Relaxed structures from a DFT study of N in place of O at the 180° domain wall on (100) in polar orthorhombic (Pca21) Hf0.5Zr0.5O2

They can include metastable forms and reference structures, such as a clean host or a free molecule. Learned potentials proposed many of the starting structures, and made any amorphous part.

The defect with the wall at one place (Hf32NO127Zr32, charge -1), relaxed in r2SCAN+rVV10:
192
Lattice="5.0629 5.039 0 -5.0629 5.039 0 0.1845 -0.3159 42.0486" pbc="T T T"
O -1.252 3.902 0.13
O 3.811 3.902 0.131
O -3.833 6.131 0.496
O 1.23 6.131 0.496
Hf -0.179 2.438 1.147
Hf -0.179 7.477 1.148
Zr -2.666 4.779 1.466
Zr 2.397 4.779 1.466
O -1.001 5.876 2.128
O 4.062 5.876 2.128
O 1.118 3.393 2.49
O 1.118 8.432 2.49
O -1.41 3.431 2.74
O -1.41 8.47 2.74
O -3.472 5.777 3.217
O 1.591 5.777 3.217
Hf -0.161 4.767 3.78
Hf -0.161 9.806 3.78
Zr 2.388 2.392 4.095
Zr 2.388 7.43 4.095
O -0.881 1.383 4.695
O -0.881 6.422 4.695
O 1.118 3.764 5.131
O 1.118 8.803 5.131
O -1.397 3.762 5.355
O 3.666 3.762 5.355
O -3.402 6.443 5.866
O 1.661 6.443 5.866
Hf -0.146 2.398 6.41
Hf -0.146 7.437 6.41
Zr -2.669 4.75 6.731
Zr 2.393 4.75 6.731
O -0.844 5.747 7.295
O 4.219 5.747 7.294
O 1.135 3.364 7.769
O 1.135 8.403 7.77
O -1.384 3.37 7.976
O -1.384 8.409 7.976
O -3.387 5.716 8.496
O 1.676 5.716 8.496
Hf -0.129 4.716 9.04
Hf -0.129 9.755 9.039
Zr 2.404 2.371 9.363
Zr 2.404 7.41 9.363
O -0.843 1.352 9.92
O -0.843 6.391 9.919
O 1.139 3.735 10.397
O 1.139 8.774 10.397
O -1.373 3.72 10.613
O 3.69 3.72 10.613
O -3.39 6.406 11.098
O 1.673 6.406 11.097
Hf -0.122 2.347 11.672
Hf -0.122 7.386 11.672
Zr -2.656 4.726 11.997
Zr 2.407 4.726 11.996
O -0.878 5.73 12.566
O 4.185 5.73 12.566
O 1.156 3.338 13.013
O 1.155 8.377 13.013
O -1.359 3.33 13.255
O -1.359 8.369 13.255
O -3.497 5.761 13.661
O 1.566 5.761 13.661
Hf -0.078 4.656 14.304
Hf -0.078 9.695 14.305
Zr 2.42 2.321 14.626
Zr 2.419 7.359 14.627
O -1.238 5.991 15.258
O 3.825 5.991 15.259
O -3.736 3.786 15.64
O 1.326 3.785 15.64
O -1.167 3.529 15.885
O -1.167 8.568 15.885
O 1.389 1.315 16.246
O 1.388 6.354 16.246
Zr -2.259 4.989 16.942
Zr 2.804 4.989 16.942
Hf 0.242 2.65 17.258
Hf 0.243 7.69 17.26
O -1.415 1.559 17.843
O -1.416 6.598 17.843
O -3.542 3.987 18.27
O 1.52 3.986 18.27
O -0.993 3.971 18.508
O 4.07 3.973 18.508
O 1.036 1.579 18.939
O 1.036 6.617 18.938
Zr -2.246 2.592 19.57
Zr 2.817 2.592 19.571
Hf -4.782 4.974 19.894
Hf 0.28 4.967 19.89
O -1.521 5.941 20.409
O 3.542 5.943 20.408
O -3.529 3.59 20.91
O 1.531 3.587 20.914
O -0.977 3.583 21.123
O -0.981 8.624 21.117
O 0.995 0.929 21.598
O 1.001 5.967 21.584
Zr -2.242 4.935 22.208
Zr 2.814 4.937 22.199
Hf 0.278 2.6 22.537
Hf 0.285 7.635 22.512
O -1.532 1.597 23.013
O -1.528 6.648 23.003
O -3.527 3.949 23.546
O 1.546 3.95 23.562
O 4.094 3.957 23.74
O -0.992 3.932 23.751
O 0.997 1.563 24.229
O 0.985 6.608 24.199
Zr -2.261 2.556 24.826
Zr 2.834 2.574 24.812
Hf -4.761 4.925 25.147
Hf 0.301 4.94 25.198
O -1.576 5.874 25.622
O 3.58 5.909 25.631
O 1.546 3.482 26.189
O -3.506 3.584 26.177
O -0.974 3.523 26.391
O -0.968 8.575 26.358
O 0.99 0.87 26.901
N 1.011 5.919 26.871
Zr -2.221 4.914 27.429
Zr 2.769 4.96 27.402
Hf 0.3 7.588 27.736
Hf 0.315 2.567 27.768
O -1.488 1.576 28.31
O -1.549 6.632 28.28
O -3.484 3.916 28.826
O 1.569 3.906 28.855
O -0.947 3.937 29.021
O 4.107 3.924 29.054
O 1.007 1.543 29.535
O 1 6.601 29.563
Zr -2.214 2.537 30.043
Zr 2.856 2.546 30.048
Hf -4.744 4.877 30.37
Hf 0.33 4.888 30.382
O -1.502 5.864 30.925
O 3.555 5.869 30.936
O -3.483 3.519 31.466
O 1.581 3.518 31.472
O -0.935 3.505 31.649
O -0.935 8.547 31.665
O 1.023 0.84 32.162
O 1.021 5.874 32.171
Zr -2.202 4.883 32.669
Zr 2.863 4.883 32.678
Hf 0.338 2.536 33.007
Hf 0.339 7.576 33.009
O -1.48 1.541 33.56
O -1.482 6.579 33.558
O -3.466 3.884 34.092
O 1.597 3.883 34.094
O -0.924 3.893 34.283
O 4.139 3.891 34.289
O 1.043 1.513 34.779
O 1.044 6.553 34.781
Zr -2.184 2.504 35.308
Zr 2.878 2.502 35.308
Hf -4.705 4.852 35.635
Hf 0.358 4.851 35.633
O -1.456 5.845 36.196
O 3.608 5.847 36.197
O -3.454 3.49 36.711
O 1.609 3.489 36.711
O -0.907 3.483 36.926
O -0.907 8.522 36.927
O 1.086 0.823 37.376
O 1.086 5.862 37.376
Zr -2.175 4.861 37.944
Zr 2.887 4.861 37.944
Hf 0.375 2.488 38.264
Hf 0.375 7.527 38.264
O -1.38 6.513 38.85
O -1.38 1.475 38.85
O -3.44 3.821 39.323
O 1.623 3.821 39.323
O -0.906 3.862 39.569
O 4.157 3.861 39.57
O 1.21 1.381 39.942
O 1.21 6.42 39.943
Zr -2.183 2.471 40.575
Zr 2.88 2.471 40.575
Hf -4.672 4.812 40.895
Hf 0.391 4.812 40.895
O -1.021 1.117 41.574
O -1.021 6.156 41.574
O 1.462 3.35 41.931
O 1.462 8.389 41.931

The defect with the wall at one place (Hf32NO127Zr32, charge -1), relaxed in r2SCAN+rVV10:
192
Lattice="5.0629 5.039 0 -5.0629 5.039 0 0.1845 -0.3159 42.0486" pbc="T T T"
O -1.284 3.878 0.123
O 3.779 3.877 0.123
O -3.859 6.127 0.462
O 1.204 6.127 0.462
Hf -0.189 2.447 1.158
Hf -0.189 7.486 1.158
Zr -2.682 4.801 1.466
Zr 2.381 4.801 1.466
O -1.02 5.894 2.11
O 4.043 5.894 2.11
O 1.098 3.431 2.478
O 1.098 8.47 2.478
O -1.424 3.464 2.732
O -1.424 8.503 2.732
O -3.488 5.828 3.192
O 1.574 5.828 3.191
Hf -0.184 4.821 3.784
Hf 4.878 4.821 3.784
Zr 2.366 2.446 4.103
Zr 2.366 7.484 4.103
O -0.89 1.455 4.676
O -0.89 6.494 4.676
O 1.104 3.841 5.122
O 1.104 8.88 5.122
O -1.418 3.837 5.339
O 3.645 3.837 5.34
O -3.418 6.525 5.855
O 1.645 6.525 5.855
Hf -0.16 2.495 6.413
Hf -0.161 7.535 6.413
Zr -2.681 4.839 6.74
Zr 2.382 4.838 6.742
O -0.853 5.842 7.272
O 4.211 5.842 7.273
O 1.116 3.468 7.766
O 1.116 8.508 7.766
O -1.398 3.478 7.956
O -1.399 8.516 7.958
O -3.382 5.827 8.491
O 1.681 5.829 8.49
Hf -0.147 4.847 9.038
Hf 4.916 4.848 9.04
Zr 2.392 2.492 9.378
Zr 2.392 7.537 9.372
O -0.827 1.513 9.888
O -0.824 6.551 9.888
O -3.931 3.893 10.399
O 1.129 3.89 10.396
O -1.39 3.882 10.575
O 3.676 3.879 10.575
O -3.365 6.576 11.124
O 1.693 6.582 11.114
Hf -0.134 2.538 11.672
Hf -0.127 7.577 11.667
Zr -2.651 4.867 12.013
Zr 2.405 4.877 11.994
O -0.815 0.833 12.505
O -0.815 5.883 12.512
O 1.145 3.498 13.019
O 1.132 8.543 13.037
O -1.36 3.526 13.202
O 3.682 3.509 13.2
O -3.35 5.864 13.749
O 1.709 5.853 13.716
Hf -0.109 4.886 14.284
Hf 4.939 4.881 14.28
Zr 2.412 2.534 14.621
Zr 2.403 7.548 14.684
O -0.746 1.569 15.128
O -0.831 6.581 15.139
O 1.144 3.894 15.641
O -3.916 3.992 15.667
O -1.358 3.943 15.847
O 3.699 3.925 15.82
O 1.733 1.59 16.416
N 1.731 6.625 16.391
Hf -0.115 2.565 16.899
Hf -0.07 7.572 16.882
Zr -2.649 4.904 17.236
Zr 2.426 4.939 17.205
O -0.759 0.862 17.79
O -0.822 5.919 17.81
O 1.138 3.546 18.293
O 1.147 8.592 18.317
O -1.367 3.539 18.483
O 3.711 3.543 18.515
O -3.334 5.894 19.045
O 1.728 5.881 19.075
Hf -0.107 4.92 19.517
Hf 4.952 4.915 19.522
Zr 2.429 2.579 19.835
Zr 2.417 7.606 19.849
O -0.803 1.573 20.434
O -0.795 6.607 20.444
O 1.156 3.949 20.927
O -3.907 3.951 20.931
O -1.359 3.953 21.116
O 3.703 3.951 21.129
O 1.715 1.609 21.662
O 1.718 6.654 21.673
Hf -0.101 2.595 22.144
Hf -0.103 7.635 22.152
Zr -2.639 4.941 22.471
Zr 2.424 4.94 22.474
O -0.816 0.927 23.075
O -0.818 5.966 23.078
O 1.155 3.584 23.549
O 1.156 8.625 23.551
O -1.355 3.589 23.759
O 3.708 3.591 23.764
O -3.363 5.943 24.262
O 1.699 5.941 24.265
Hf -0.102 4.968 24.783
Hf 4.962 4.97 24.783
Zr -2.639 2.593 25.103
Zr 2.424 2.593 25.105
O -0.858 1.58 25.73
O -0.858 6.617 25.731
O -3.892 3.973 26.163
O 1.171 3.972 26.163
O -1.342 3.986 26.403
O 3.721 3.987 26.404
O 1.592 1.559 26.828
O 1.593 6.598 26.828
Hf -0.065 2.651 27.417
Hf -0.065 7.689 27.416
Zr -2.626 4.99 27.733
Zr 2.437 4.99 27.733
O -1.211 1.315 28.426
O -1.211 6.354 28.426
O 1.343 3.53 28.786
O 1.344 8.569 28.786
O -1.15 3.785 29.035
O 3.913 3.785 29.036
O -3.647 5.992 29.412
O 1.415 5.992 29.412
Zr -2.243 2.322 30.05
Zr -2.243 7.36 30.051
Hf 0.255 4.659 30.37
Hf 0.255 9.698 30.37
O -1.387 5.765 31.012
O 3.676 5.765 31.012
O 1.535 3.332 31.415
O 1.535 8.371 31.415
O -0.979 3.343 31.664
O -0.979 8.382 31.664
O 1.059 0.696 32.101
O 1.059 5.735 32.101
Zr -2.23 4.729 32.681
Zr 2.833 4.729 32.681
Hf 0.3 2.347 33.003
Hf 0.3 7.386 33.003
O -1.488 6.402 33.581
O 3.575 6.402 33.581
O -3.514 3.721 34.055
O 1.549 3.721 34.055
O -0.963 3.733 34.285
O 4.099 3.733 34.285
O 1.033 1.348 34.743
O 1.033 6.387 34.743
Zr -2.227 2.373 35.319
Zr -2.227 7.412 35.319
Hf -4.753 4.718 35.635
Hf 0.31 4.718 35.635
O -1.478 5.732 36.193
O 3.585 5.732 36.193
O -3.498 3.38 36.69
O 1.565 3.38 36.69
O -0.955 3.375 36.925
O -0.955 8.414 36.925
O 1.052 0.728 37.351
O 1.052 5.767 37.351
Zr -2.216 4.769 37.954
Zr 2.847 4.769 37.954
Hf 0.333 2.389 38.268
Hf 0.333 7.428 38.268
O -1.419 1.383 38.848
O -1.419 6.421 38.848
O -3.49 3.745 39.304
O 1.573 3.745 39.304
O -0.949 3.78 39.565
O 4.114 3.78 39.565
O 1.176 1.311 39.92
O 1.176 6.35 39.92
Zr -2.233 2.413 40.59
Zr 2.83 2.413 40.59
Hf -4.724 4.767 40.896
Hf 0.339 4.767 40.896
O -1.048 1.09 41.571
O -1.048 6.129 41.571
O 1.434 3.335 41.917
O 1.434 8.374 41.917

The defect with the wall at one place (Hf32NO127Zr32, charge -1), relaxed in r2SCAN+rVV10:
192
Lattice="5.0629 5.039 0 -5.0629 5.039 0 0.1845 -0.3159 42.0486" pbc="T T T"
O -1.254 3.901 0.124
O 3.809 3.901 0.124
O -3.835 6.13 0.486
O 1.228 6.13 0.486
Hf -0.183 2.437 1.151
Hf -0.183 7.476 1.151
Zr -2.671 4.777 1.471
Zr 2.392 4.778 1.471
O -1.003 5.872 2.117
O 4.059 5.872 2.117
O 1.114 3.39 2.485
O 1.114 8.429 2.485
O -1.414 3.43 2.733
O -1.414 8.469 2.733
O -3.476 5.776 3.208
O 1.587 5.776 3.208
Hf -0.166 4.764 3.784
Hf -0.166 9.803 3.784
Zr 2.383 2.39 4.101
Zr 2.383 7.429 4.101
O -0.884 1.384 4.685
O -0.884 6.423 4.685
O 1.114 3.765 5.127
O 1.114 8.804 5.127
O -1.401 3.76 5.348
O 3.662 3.76 5.348
O -3.406 6.442 5.858
O 1.657 6.442 5.857
Hf -0.151 2.397 6.414
Hf -0.151 7.436 6.414
Zr -2.674 4.749 6.737
Zr 2.389 4.749 6.737
O -0.847 5.744 7.285
O 4.216 5.744 7.285
O 1.13 3.361 7.765
O 1.131 8.4 7.765
O -1.389 3.37 7.97
O -1.389 8.408 7.97
O -3.391 5.715 8.488
O 1.672 5.714 8.488
Hf -0.134 4.713 9.044
Hf -0.133 9.752 9.044
Zr 2.4 2.369 9.368
Zr 2.4 7.408 9.369
O -0.845 1.353 9.911
O -0.846 6.392 9.911
O 1.135 3.736 10.394
O 1.136 8.775 10.393
O -1.377 3.719 10.608
O 3.686 3.718 10.607
O -3.393 6.405 11.09
O 1.669 6.403 11.088
Hf -0.126 2.347 11.676
Hf -0.127 7.386 11.676
Zr -2.66 4.726 12.003
Zr 2.402 4.723 12.003
O -0.88 5.728 12.558
O 4.181 5.728 12.557
O 1.151 3.333 13.013
O 1.152 8.373 13.008
O -1.362 3.332 13.25
O -1.364 8.366 13.25
O 1.562 5.759 13.65
O -3.503 5.759 13.654
Hf -0.081 4.655 14.311
Hf -0.084 9.691 14.307
Zr 2.409 2.317 14.639
Zr 2.417 7.358 14.628
O 3.82 5.988 15.25
O -1.245 5.987 15.253
O -3.743 3.784 15.632
O 1.315 3.785 15.642
O -1.174 3.525 15.884
O -1.179 8.566 15.878
O 1.383 1.315 16.247
O 1.381 6.351 16.222
Zr 2.791 4.986 16.945
Zr -2.262 4.982 16.955
Hf 0.239 7.685 17.249
Hf 0.232 2.651 17.276
O -1.421 1.546 17.841
O -1.416 6.595 17.837
O -3.553 3.98 18.259
O 1.523 3.978 18.278
O -1.015 3.949 18.516
O 4.073 3.974 18.501
O 1.042 1.569 18.935
O 1.04 6.604 18.892
Zr -2.274 2.574 19.576
Zr 2.821 2.597 19.559
Hf -4.776 4.97 19.884
Hf 0.286 4.987 19.938
O -1.566 5.923 20.401
O 3.6 5.961 20.413
O 1.527 3.527 20.919
O -3.522 3.633 20.903
O -0.988 3.565 21.15
O -0.983 8.614 21.112
O 0.994 0.919 21.634
N 1.023 5.979 21.59
Zr 2.759 4.994 22.149
Zr -2.237 4.948 22.18
Hf 0.296 2.601 22.512
Hf 0.284 7.623 22.48
O -1.549 6.659 23.036
O -1.493 1.603 23.067
O -3.504 3.945 23.568
O 1.55 3.938 23.594
O -0.966 3.97 23.773
O 4.088 3.958 23.804
O 0.998 1.572 24.278
O 0.989 6.627 24.303
Zr -2.231 2.568 24.79
Zr 2.84 2.579 24.794
Hf -4.762 4.912 25.118
Hf 0.312 4.921 25.13
O -1.518 5.899 25.675
O 3.538 5.903 25.686
O -3.502 3.554 26.212
O 1.563 3.552 26.219
O -0.953 3.537 26.395
O -0.953 8.579 26.41
O 1.003 0.873 26.912
O 1.001 5.908 26.92
Zr -2.22 4.916 27.415
Zr 2.845 4.915 27.425
Hf 0.318 2.571 27.754
Hf 0.318 7.611 27.757
O -1.507 1.58 28.303
O -1.509 6.618 28.301
O -3.485 3.918 28.843
O 1.577 3.917 28.846
O -0.942 3.931 29.022
O 4.121 3.929 29.027
O 1.01 1.551 29.536
O 1.011 6.591 29.538
Zr -2.204 2.538 30.05
Zr 2.858 2.535 30.051
Hf -4.731 4.885 30.385
Hf 0.332 4.884 30.384
O -1.501 5.862 30.925
O 3.563 5.863 30.926
O -3.478 3.515 31.467
O 1.585 3.515 31.467
O -0.929 3.506 31.648
O -0.929 8.545 31.649
O 1.028 0.838 32.157
O 1.027 5.876 32.157
Zr -2.196 4.878 32.68
Zr 2.866 4.878 32.68
Hf 0.341 2.534 33.013
Hf 0.341 7.572 33.013
O -1.48 1.54 33.551
O -1.48 6.578 33.551
O -3.465 3.883 34.089
O 1.598 3.883 34.089
O -0.922 3.888 34.28
O 4.141 3.888 34.28
O 1.045 1.51 34.771
O 1.045 6.549 34.771
Zr -2.183 2.501 35.313
Zr 2.88 2.501 35.313
Hf -4.705 4.85 35.638
Hf 0.358 4.85 35.639
O -1.456 5.843 36.187
O 3.607 5.843 36.187
O -3.454 3.486 36.705
O 1.609 3.486 36.705
O -0.907 3.483 36.92
O -0.907 8.522 36.921
O 1.087 0.823 37.367
O 1.087 5.862 37.367
Zr -2.177 4.858 37.949
Zr 2.886 4.858 37.949
Hf 0.373 2.484 38.268
Hf 0.373 7.523 38.268
O -1.382 1.474 38.84
O -1.382 6.513 38.84
O -3.442 3.82 39.317
O 1.621 3.82 39.318
O -0.907 3.859 39.564
O 4.156 3.859 39.564
O 1.209 1.377 39.932
O 1.209 6.416 39.932
Zr -2.186 2.471 40.579
Zr 2.877 2.471 40.579
Hf -4.674 4.812 40.9
Hf 0.389 4.812 40.9
O -1.022 1.118 41.563
O -1.022 6.157 41.563
O 1.461 3.348 41.925
O 1.461 8.387 41.925

The defect with the wall at one place (Hf32NO127Zr32, charge -1), relaxed in r2SCAN+rVV10:
192
Lattice="5.0629 5.039 0 -5.0629 5.039 0 0.1845 -0.3159 42.0486" pbc="T T T"
O -1.26 3.892 0.127
O 3.803 3.892 0.127
O -3.838 6.136 0.474
O 1.224 6.136 0.474
Hf -0.168 2.457 1.155
Hf -0.169 7.496 1.155
Zr -2.66 4.808 1.465
Zr 2.403 4.809 1.464
O -1.001 5.905 2.118
O 4.063 5.905 2.118
O 1.118 3.44 2.484
O 1.117 8.478 2.484
O -1.404 3.472 2.737
O -1.405 8.511 2.737
O -3.469 5.834 3.2
O 1.594 5.835 3.2
Hf -0.165 4.829 3.782
Hf 4.898 4.829 3.783
Zr 2.384 2.453 4.1
Zr 2.384 7.492 4.1
O -0.874 1.46 4.684
O -0.874 6.499 4.684
O 1.121 3.846 5.126
O 1.121 8.885 5.126
O -1.4 3.843 5.346
O 3.663 3.843 5.346
O -3.403 6.531 5.861
O 1.659 6.531 5.861
Hf -0.144 2.499 6.412
Hf -0.144 7.538 6.412
Zr -2.666 4.843 6.738
Zr 2.396 4.843 6.737
O -0.842 5.85 7.281
O 4.221 5.85 7.281
O 1.131 3.475 7.769
O 1.131 8.514 7.769
O -1.384 3.483 7.967
O -1.384 8.522 7.967
O -3.375 5.834 8.494
O 1.688 5.834 8.494
Hf -0.134 4.852 9.04
Hf 4.929 4.852 9.04
Zr 2.403 2.499 9.371
Zr 2.403 7.537 9.372
O -0.823 1.508 9.901
O -0.825 6.547 9.901
O -3.921 3.891 10.397
O 1.141 3.89 10.397
O -1.377 3.878 10.592
O 3.687 3.879 10.591
O -3.371 6.576 11.117
O 1.691 6.575 11.116
Hf -0.12 2.535 11.672
Hf -0.121 7.574 11.673
Zr -2.65 4.877 11.999
Zr 2.412 4.875 12
O -0.83 0.853 12.532
O -0.828 5.891 12.531
O 1.147 3.505 13.024
O 1.148 8.545 13.021
O -1.363 3.529 13.231
O 3.697 3.525 13.23
O -3.381 5.877 13.715
O 1.683 5.878 13.712
Hf -0.112 4.897 14.305
Hf 4.947 4.898 14.306
Zr 2.409 2.517 14.637
Zr 2.417 7.561 14.631
O -0.869 1.515 15.186
O -0.875 6.55 15.182
O -3.899 3.914 15.637
O 1.159 3.911 15.642
O -1.351 3.913 15.882
O 3.712 3.908 15.869
O 1.572 1.486 16.284
O 1.569 6.528 16.259
Hf -0.071 7.624 16.932
Hf -0.077 2.591 16.96
Zr 2.418 4.926 17.248
Zr -2.637 4.919 17.265
O -1.248 1.254 17.879
O -1.242 6.302 17.881
O 1.328 3.468 18.272
O 1.31 8.508 18.262
O -1.195 3.705 18.52
O 3.893 3.732 18.5
O 1.369 5.943 18.803
O -3.688 5.949 18.857
Zr -2.307 2.248 19.585
Zr -2.266 7.317 19.556
Hf 0.25 4.637 19.929
Hf 0.238 9.659 19.873
O -1.477 5.68 20.458
O 3.688 5.725 20.466
O 1.509 3.228 20.902
O 1.535 8.391 20.888
O -0.999 8.323 21.117
O -1.003 3.281 21.165
N 1.068 5.727 21.524
O -4.042 5.686 21.604
Zr 2.759 4.729 22.142
Zr -2.244 4.683 22.175
Hf 0.287 2.303 22.506
Hf 0.283 7.327 22.47
O -1.532 6.378 23.057
O 3.575 6.361 23.088
O -3.517 3.673 23.555
O 1.536 3.671 23.572
O -0.974 3.704 23.778
O -0.979 8.734 23.804
O 1.01 1.305 24.267
O 1.001 6.355 24.279
Zr -2.241 2.326 24.79
Zr -2.231 7.376 24.791
Hf 0.299 4.669 25.123
Hf 0.288 9.7 25.112
O -1.512 5.67 25.679
O 3.544 5.673 25.689
O 1.556 3.327 26.211
O 1.553 8.367 26.206
O -0.965 3.312 26.399
O -0.965 8.354 26.412
O -4.067 5.696 26.907
O 0.995 5.694 26.911
Zr -2.227 4.71 27.414
Zr 2.839 4.708 27.422
Hf 0.311 2.355 27.752
Hf 0.311 7.396 27.755
O -1.519 6.416 28.304
O 3.545 6.417 28.306
O -3.499 3.724 28.839
O 1.564 3.723 28.841
O -0.951 3.738 29.021
O -0.951 8.775 29.026
O 1.005 1.364 29.535
O 1.006 6.403 29.536
Zr -2.216 2.365 30.048
Zr -2.218 7.401 30.049
Hf -4.744 4.705 30.383
Hf 0.319 4.704 30.382
O -1.505 5.697 30.925
O 3.558 5.698 30.925
O 1.577 3.357 31.467
O 1.577 8.396 31.467
O -0.942 3.348 31.65
O -0.942 8.387 31.651
O 1.015 0.687 32.156
O 1.014 5.725 32.156
Zr -2.205 4.738 32.679
Zr 2.858 4.739 32.679
Hf 0.333 2.388 33.012
Hf 0.333 7.427 33.012
O -1.494 1.407 33.553
O -1.494 6.445 33.553
O -3.479 3.758 34.087
O 1.583 3.758 34.087
O -0.932 3.764 34.28
O 4.131 3.764 34.28
O 1.038 1.391 34.771
O 1.038 6.43 34.771
Zr -2.198 2.395 35.313
Zr -2.198 7.434 35.312
Hf -4.72 4.739 35.639
Hf 0.343 4.739 35.639
O -1.462 5.746 36.188
O 3.601 5.746 36.188
O -3.464 3.395 36.705
O 1.599 3.395 36.705
O -0.922 3.393 36.923
O -0.922 8.432 36.923
O 1.071 0.739 37.367
O 1.072 5.778 37.367
Zr -2.185 4.785 37.95
Zr 2.877 4.785 37.95
Hf 0.364 2.409 38.268
Hf 0.364 7.448 38.268
O -1.396 1.404 38.85
O -1.396 6.443 38.849
O -3.459 3.766 39.314
O 1.603 3.767 39.313
O -0.919 3.799 39.566
O 4.144 3.799 39.566
O 1.199 1.334 39.932
O 1.199 6.372 39.933
Zr -2.204 2.429 40.586
Zr 2.859 2.43 40.586
Hf -4.695 4.781 40.895
Hf 0.367 4.782 40.895
O -1.025 1.103 41.576
O -1.026 6.142 41.576
O 1.459 3.347 41.923
O 1.459 8.385 41.924

The defect with the wall at one place (Hf32NO127Zr32, charge -1), relaxed in r2SCAN+rVV10:
192
Lattice="5.0629 5.039 0 -5.0629 5.039 0 0.1845 -0.3159 42.0486" pbc="T T T"
O -1.262 3.897 0.124
O 3.801 3.897 0.124
O -3.842 6.128 0.485
O 1.221 6.128 0.485
Hf -0.188 2.436 1.151
Hf -0.188 7.475 1.151
Zr -2.676 4.777 1.47
Zr 2.387 4.777 1.47
O -1.008 5.871 2.118
O 4.055 5.871 2.118
O 1.108 3.391 2.485
O 1.108 8.43 2.485
O -1.419 3.429 2.733
O -1.419 8.468 2.733
O -3.479 5.776 3.209
O 1.584 5.777 3.209
Hf -0.171 4.765 3.783
Hf -0.171 9.804 3.783
Zr 2.379 2.391 4.101
Zr 2.379 7.43 4.101
O -0.884 1.388 4.684
O -0.884 6.427 4.684
O 1.11 3.767 5.129
O 1.11 8.806 5.129
O -1.405 3.764 5.346
O 3.658 3.764 5.346
O -3.404 6.447 5.863
O 1.659 6.447 5.863
Hf -0.153 2.402 6.412
Hf -0.153 7.441 6.412
Zr -2.675 4.751 6.738
Zr 2.388 4.751 6.737
O -0.841 5.743 7.281
O 4.222 5.743 7.28
O 1.128 3.364 7.769
O 1.128 8.403 7.77
O -1.392 3.37 7.963
O -1.392 8.409 7.963
O -3.379 5.715 8.499
O 1.684 5.714 8.498
Hf -0.135 4.72 9.039
Hf -0.135 9.758 9.039
Zr 2.403 2.375 9.371
Zr 2.403 7.413 9.372
O -0.823 1.375 9.896
O -0.824 6.414 9.896
O 1.137 3.748 10.4
O 1.137 8.787 10.402
O -1.377 3.737 10.587
O 3.687 3.738 10.586
O -3.359 6.428 11.123
O 1.704 6.429 11.122
Hf -0.123 2.37 11.668
Hf -0.124 7.41 11.669
Zr -2.65 4.72 12.001
Zr 2.413 4.719 12.003
O -0.81 5.71 12.52
O 4.253 5.711 12.522
O 1.152 3.325 13.024
O 1.153 8.365 13.027
O -1.365 3.343 13.215
O -1.366 8.379 13.213
O -3.359 5.68 13.741
O 1.705 5.683 13.738
Hf -0.107 4.683 14.299
Hf -0.109 9.725 14.302
Zr 2.421 2.335 14.632
Zr 2.426 7.386 14.63
O -0.815 1.331 15.159
O -0.818 6.363 15.155
O 1.159 3.711 15.644
O 1.166 8.762 15.654
O 3.718 3.69 15.842
O -1.351 3.694 15.864
O 1.685 6.382 16.321
O -3.356 6.384 16.351
Hf -0.099 7.366 16.923
Hf -0.105 2.328 16.954
Zr 2.422 4.696 17.235
Zr -2.623 4.691 17.285
O -0.861 5.733 17.829
O 4.196 5.703 17.803
O 1.173 3.323 18.259
O 1.167 8.341 18.278
O -1.325 3.339 18.524
O -1.354 8.344 18.489
O 1.616 5.727 18.846
O -3.53 5.745 18.893
Hf -0.015 4.691 19.598
Hf -0.087 9.664 19.553
Zr 2.414 2.284 19.852
Zr 2.396 7.32 19.925
O -1.331 5.912 20.49
O 3.858 5.977 20.531
O 1.317 3.689 20.879
O -3.736 3.817 20.905
O -1.182 8.521 21.118
O -1.166 3.496 21.18
N 1.298 6.27 21.412
O 1.389 1.285 21.531
Zr 2.731 4.999 22.13
Zr -2.273 4.952 22.183
Hf 0.228 2.601 22.494
Hf 0.243 7.645 22.454
O -1.411 1.507 23.14
O -1.414 6.555 23.118
O -3.539 3.929 23.544
O 1.513 3.923 23.534
O -0.997 3.933 23.797
O 4.063 3.931 23.81
O 1.041 1.526 24.231
O 1.044 6.57 24.235
Zr -2.25 2.54 24.79
Zr 2.823 2.551 24.777
Hf -4.787 4.909 25.108
Hf 0.286 4.92 25.113
O -1.506 5.907 25.701
O 3.554 5.907 25.713
O -3.528 3.549 26.191
O 1.538 3.551 26.186
O -0.976 3.532 26.405
O -0.977 8.57 26.412
O 1.004 0.876 26.893
O 1.002 5.915 26.894
Zr -2.239 4.905 27.414
Zr 2.825 4.902 27.42
Hf 0.295 2.558 27.744
Hf 0.296 7.599 27.749
O -1.515 1.56 28.31
O -1.516 6.599 28.308
O -3.508 3.902 28.833
O 1.554 3.9 28.832
O -0.964 3.917 29.026
O 4.099 3.916 29.029
O 0.998 1.533 29.528
O 1 6.572 29.528
Zr -2.223 2.524 30.047
Zr 2.838 2.522 30.047
Hf -4.75 4.874 30.381
Hf 0.312 4.873 30.379
O -1.514 5.854 30.927
O 3.549 5.855 30.928
O -3.497 3.506 31.462
O 1.565 3.506 31.461
O -0.948 3.495 31.649
O -0.949 8.534 31.65
O 1.014 0.83 32.153
O 1.013 5.868 32.153
Zr -2.214 4.868 32.678
Zr 2.849 4.869 32.677
Hf 0.324 2.524 33.01
Hf 0.324 7.563 33.01
O -1.494 1.528 33.551
O -1.494 6.567 33.551
O -3.481 3.873 34.086
O 1.581 3.873 34.086
O -0.938 3.879 34.28
O 4.124 3.879 34.281
O 1.031 1.5 34.769
O 1.031 6.539 34.769
Zr -2.199 2.492 35.312
Zr 2.864 2.492 35.312
Hf -4.72 4.841 35.637
Hf 0.343 4.841 35.637
O -1.469 5.836 36.187
O 3.594 5.836 36.188
O -3.468 3.479 36.704
O 1.595 3.479 36.704
O -0.921 3.476 36.921
O -0.921 8.515 36.921
O 1.074 0.816 37.366
O 1.074 5.855 37.366
Zr -2.189 4.852 37.948
Zr 2.873 4.852 37.948
Hf 0.361 2.478 38.267
Hf 0.361 7.517 38.267
O -1.393 1.466 38.841
O -1.394 6.505 38.841
O -3.454 3.814 39.317
O 1.609 3.814 39.317
O -0.918 3.853 39.564
O 4.145 3.853 39.564
O 1.198 1.372 39.932
O 1.198 6.411 39.932
Zr -2.197 2.465 40.579
Zr 2.866 2.465 40.579
Hf -4.684 4.807 40.899
Hf 0.378 4.807 40.899
O -1.031 1.115 41.564
O -1.031 6.154 41.564
O 1.452 3.346 41.925
O 1.452 8.384 41.925
